Relaxed structures: Pmn21 Ag3AsS4(110) on P21/m TiS3(001)

1 cell of Ag3AsS4(110) on 4 of TiS3(001), with [001] along [010]; the film is strained by +3.8% and −4.1% in the plane and +0.4% along its normal. The learned potential PET-MAD placed the film on the substrate, for up to three pairs of terminations. DFT then relaxed up to 6 Å on each side of the interface, with the rest of the substrate held and the rest of the film rigid, and the same atoms of each slab alone.

The interface (30 Ag, 10 As, 112 S and 24 Ti atoms), relaxed in r2SCAN+rVV10:
176
Lattice="6.8057 0 0 0 9.9758 0 0 0 64" pbc="T T F"
S 0.845 1.92 6.747
S 4.248 1.92 6.747
S 0.856 4.876 6.743
S 4.258 4.876 6.743
S 0.845 6.908 6.747
S 4.248 6.908 6.747
S 0.856 9.864 6.743
S 4.258 9.864 6.743
Ti 2.552 0.905 8.243
Ti 5.955 0.905 8.243
Ti 2.552 5.892 8.243
Ti 5.955 5.892 8.243
S 2.553 3.399 9.143
S 5.955 3.399 9.143
S 2.553 8.387 9.143
S 5.955 8.387 9.143
S 0.852 0.9 10.006
S 4.254 0.9 10.006
S 0.852 5.888 10.006
S 4.254 5.888 10.006
Ti 0.851 3.394 10.902
Ti 4.253 3.394 10.902
Ti 0.851 8.382 10.902
Ti 4.253 8.382 10.902
S 2.552 2.369 12.391
S 5.955 2.369 12.391
S 2.552 4.398 12.418
S 5.955 4.398 12.418
S 2.552 7.357 12.391
S 5.955 7.357 12.391
S 2.552 9.386 12.418
S 5.955 9.386 12.418
S 0.851 1.03 15.453
S 4.253 1.03 15.453
S 0.851 3.06 15.48
S 4.253 3.06 15.48
S 0.851 6.018 15.453
S 4.253 6.018 15.453
S 0.851 8.047 15.48
S 4.253 8.047 15.48
Ti 2.552 2.034 16.969
Ti 5.955 2.034 16.969
Ti 2.552 7.022 16.969
Ti 5.955 7.022 16.969
S 2.552 4.532 17.866
S 5.955 4.532 17.866
S 2.552 9.519 17.866
S 5.955 9.519 17.866
S 0.851 2.034 18.742
S 4.253 2.034 18.742
S 0.851 7.022 18.742
S 4.253 7.022 18.742
Ti 0.851 4.531 19.639
Ti 4.253 4.531 19.639
Ti 0.851 9.519 19.639
Ti 4.253 9.519 19.639
S 2.552 3.506 21.128
S 5.955 3.506 21.128
S 2.552 8.494 21.128
S 5.955 8.494 21.128
S 2.552 0.547 21.155
S 5.955 0.547 21.155
S 2.552 5.535 21.155
S 5.955 5.535 21.155
S 0.851 2.167 24.189
S 4.253 2.167 24.189
S 0.851 4.196 24.217
S 4.253 4.196 24.217
S 0.851 7.155 24.189
S 4.253 7.155 24.189
S 0.851 9.184 24.217
S 4.253 9.184 24.217
Ti 2.552 3.171 25.706
Ti 5.955 3.171 25.706
Ti 2.552 8.159 25.706
Ti 5.955 8.159 25.706
S 2.548 0.683 26.611
S 5.954 0.674 26.613
S 2.553 5.678 26.58
S 5.96 5.661 26.583
S 0.85 3.169 27.477
S 4.254 3.169 27.474
S 0.852 8.159 27.478
S 4.253 8.162 27.476
Ti 0.859 5.662 28.348
Ti 4.255 5.688 28.341
Ti 0.849 0.674 28.394
Ti 4.249 0.672 28.39
S 2.58 4.619 29.784
S 5.977 6.709 29.816
S 2.548 1.667 29.922
S 5.948 1.712 29.866
S 5.925 4.673 29.865
S 2.545 6.654 29.895
S 2.552 9.609 29.87
S 5.946 9.654 29.934
S 0.727 3.68 32.419
Ag 5.106 4.283 32.722
S 4.187 6.608 32.802
Ag 1.966 5.684 33.149
S 0.962 0.321 33.356
S 3.824 2.321 33.589
As 1.609 2.33 33.876
Ag 5.448 0.455 34.044
S 0.332 6.878 34.724
As 4.956 6.876 34.829
S 4.179 8.838 35.434
Ag 1.676 8.976 35.391
Ag 5.232 3.058 35.631
S 0.934 2.92 35.904
S 4.176 5.362 36.22
Ag 1.623 5.393 36.357
S 0.719 9.275 37.7
Ag 5.063 9.518 37.716
Ag 1.881 1.497 37.844
S 4.321 1.943 37.867
Ag 5.28 6.003 38.39
S 0.947 5.944 38.786
As 1.654 7.981 39.203
S 3.84 8.003 39.263
S 0.435 2.473 39.811
As 5.055 2.482 39.87
S 4.345 4.52 40.283
Ag 1.88 4.474 40.693
S 0.914 8.521 41.203
Ag 5.284 8.976 41.227
S 4.121 1.195 41.378
Ag 1.522 0.997 41.564
Ag 4.928 4.994 42.696
S 0.719 4.801 42.895
Ag 1.881 6.998 43.039
S 4.321 7.444 43.062
Ag 5.28 1.529 43.586
S 0.947 1.47 43.981
As 1.654 3.506 44.398
S 3.84 3.528 44.458
S 0.435 7.974 45.007
As 5.055 7.984 45.065
S 4.345 0.046 45.479
Ag 1.88 -0.001 45.888
S 0.914 4.046 46.398
Ag 5.284 4.502 46.422
S 4.121 6.696 46.573
Ag 1.522 6.499 46.759
Ag 4.928 0.52 47.891
S 0.719 0.327 48.091
Ag 1.881 2.524 48.234
S 4.321 2.97 48.257
Ag 5.28 7.03 48.781
S 0.947 6.971 49.176
As 1.654 9.008 49.593
S 3.84 9.03 49.653
S 0.435 3.499 50.202
As 5.055 3.509 50.26
S 4.345 5.547 50.674
Ag 1.88 5.501 51.083
Ag 5.284 0.027 51.618
S 0.914 9.548 51.593
S 4.121 2.222 51.768
Ag 1.522 2.024 51.954
Ag 5.033 6.19 53.083
S 0.787 6.188 53.219
S 4.376 8.622 53.657
Ag 1.859 8.469 53.786
Ag 4.994 2.453 54.079
S 0.697 2.772 54.183
S 3.725 4.624 54.665
As 1.535 4.741 54.693
Ag 2.158 1.158 55.307
As 5.114 9.203 55.678
S 0.51 9.259 55.846
S 4.414 1.227 56.167
Ag 5.279 5.857 56.171
Ag 2.049 7.374 56.618
S 0.8 5.208 56.685
S 4.355 7.905 57.259

The strained slab of Pmn21 Ag3AsS4(110) alone (30 Ag, 10 As and 40 S atoms), relaxed in r2SCAN+rVV10:
80
Lattice="6.8057 0 0 0 9.9758 0 0 0 38.4" pbc="T T F"
S 0.956 3.659 6.698
S 4.272 6.364 7.232
Ag 5.442 4.144 7.328
Ag 1.97 5.689 7.747
S 1.027 0.321 7.77
S 3.927 2.263 8.066
As 1.718 2.325 8.248
Ag 5.574 0.399 8.634
As 4.992 6.788 9.24
S 0.374 6.888 9.246
S 4.181 8.748 9.823
Ag 1.679 9.05 9.838
Ag 5.3 3.011 10.122
S 1 2.911 10.277
S 4.231 5.311 10.682
Ag 1.686 5.345 10.83
S 0.746 9.263 12.146
Ag 5.061 9.489 12.091
Ag 1.907 1.484 12.289
S 4.347 1.931 12.312
Ag 5.306 5.991 12.836
S 0.973 5.932 13.231
As 1.681 7.968 13.648
S 3.867 7.99 13.708
S 0.462 2.46 14.257
As 5.081 2.47 14.315
S 4.372 4.508 14.729
Ag 1.907 4.461 15.138
S 0.941 8.508 15.648
Ag 5.31 8.964 15.672
S 4.147 1.183 15.823
Ag 1.548 0.985 16.009
Ag 4.954 4.982 17.141
S 0.746 4.789 17.341
Ag 1.907 6.986 17.484
S 4.347 7.432 17.507
Ag 5.306 1.516 18.031
S 0.973 1.457 18.426
As 1.681 3.494 18.843
S 3.867 3.516 18.903
S 0.462 7.962 19.452
As 5.081 7.971 19.511
S 4.372 0.033 19.924
Ag 1.907 9.963 20.333
S 0.941 4.034 20.844
Ag 5.31 4.489 20.868
S 4.147 6.684 21.018
Ag 1.548 6.486 21.204
Ag 4.954 0.508 22.337
S 0.746 0.314 22.536
Ag 1.907 2.511 22.68
S 4.347 2.958 22.703
Ag 5.306 7.018 23.226
S 0.973 6.959 23.622
As 1.681 8.995 24.038
S 3.867 9.017 24.099
S 0.462 3.487 24.647
As 5.081 3.497 24.706
S 4.372 5.535 25.119
Ag 1.907 5.488 25.529
S 0.941 9.535 26.039
Ag 5.31 0.015 26.063
S 4.147 2.21 26.214
Ag 1.548 2.012 26.399
Ag 5.059 6.178 27.529
S 0.814 6.175 27.664
S 4.402 8.61 28.102
Ag 1.886 8.457 28.231
Ag 5.02 2.44 28.524
S 0.724 2.76 28.628
S 3.751 4.611 29.111
As 1.561 4.729 29.138
Ag 2.184 1.146 29.752
As 5.14 9.19 30.124
S 0.537 9.247 30.291
S 4.441 1.215 30.613
Ag 5.306 5.845 30.616
S 0.826 5.196 31.131
Ag 2.076 7.362 31.063
S 4.382 7.893 31.704
